Relaxed surfaces of Pt3Re (R-3m)

Miller indices refer to the conventional cell with roughly a = 2.8 Å, c = 27.1 Å. A slab's termination, or an adsorbate's site, needn't be the most stable one. Unless it was free, the lattice is the bulk crystal's, which may come from another functional.

A (0001) slab (Pt3Re), relaxed in RPBE with the first 2 atoms held:
4
Lattice="2.8005 0 0 -1.4003 2.4253 0 0 0 21.3225" pbc="T T F"
Pt 0 0 6.015
Pt 0 1.617 8.404
Re 1.4 0.808 10.55
Pt 0 0 12.799

A (0001) slab with CO added as an adsorbate (COPt12Re4), relaxed in RPBE with the first 8 atoms held:
18
Lattice="5.601 0 0 -2.8005 4.8506 0 0 0 21.3225" pbc="T T F"
Pt 0 0 5.978
Pt 2.801 0 5.978
Pt -1.4 2.425 5.978
Pt 1.4 2.425 5.978
Re 1.4 0.808 8.214
Re 4.201 0.808 8.214
Re 0 3.234 8.214
Re 2.801 3.234 8.214
Pt 0.001 1.612 10.371
Pt 2.802 1.617 10.374
Pt -1.403 4.045 10.371
Pt 1.406 4.046 10.371
Pt 0.002 0 12.726
Pt 2.803 0.033 12.843
Pt 1.431 2.409 12.843
Pt 4.176 2.41 12.844
C 0.002 3.234 14.163
O 0.003 3.234 15.354

A (0001) slab with CO added as an adsorbate (COPt12Re4), relaxed in RPBE with the first 8 atoms held:
18
Lattice="5.601 0 0 -2.8005 4.8506 0 0 0 21.3225" pbc="T T F"
Pt 0 0 5.978
Pt 2.801 0 5.978
Pt -1.4 2.425 5.978
Pt 1.4 2.425 5.978
Re 1.4 0.808 8.214
Re 4.201 0.808 8.214
Re 0 3.234 8.214
Re 2.801 3.234 8.214
Pt 0.008 1.62 10.373
Pt 2.794 1.62 10.374
Pt -1.4 4.041 10.372
Pt 1.401 4.033 10.373
Pt 1.402 2.422 12.72
Pt 2.826 0.011 12.845
Pt 5.579 0.011 12.843
Pt 4.202 2.395 12.844
C -1.397 4.039 14.163
O -1.4 4.04 15.354

A (0001) slab with CO added as an adsorbate (COPt12Re4), relaxed in RPBE with the first 8 atoms held:
18
Lattice="5.601 0 0 -2.8005 4.8506 0 0 0 21.3225" pbc="T T F"
Pt 0 0 6.015
Pt 2.801 0 6.015
Pt -1.4 2.425 6.015
Pt 1.4 2.425 6.015
Pt 0 1.617 8.404
Pt 2.801 1.617 8.404
Pt -1.4 4.042 8.404
Pt 1.4 4.042 8.404
Re 1.401 0.757 10.538
Re 4.201 0.942 10.59
Re 0.006 3.228 10.555
Re 2.795 3.228 10.556
Pt 1.4 2.414 12.764
Pt 0.008 4.843 12.755
Pt 2.793 4.843 12.756
Pt 4.201 2.419 13.034
C -1.403 2.494 14.928
O -1.406 2.508 16.084
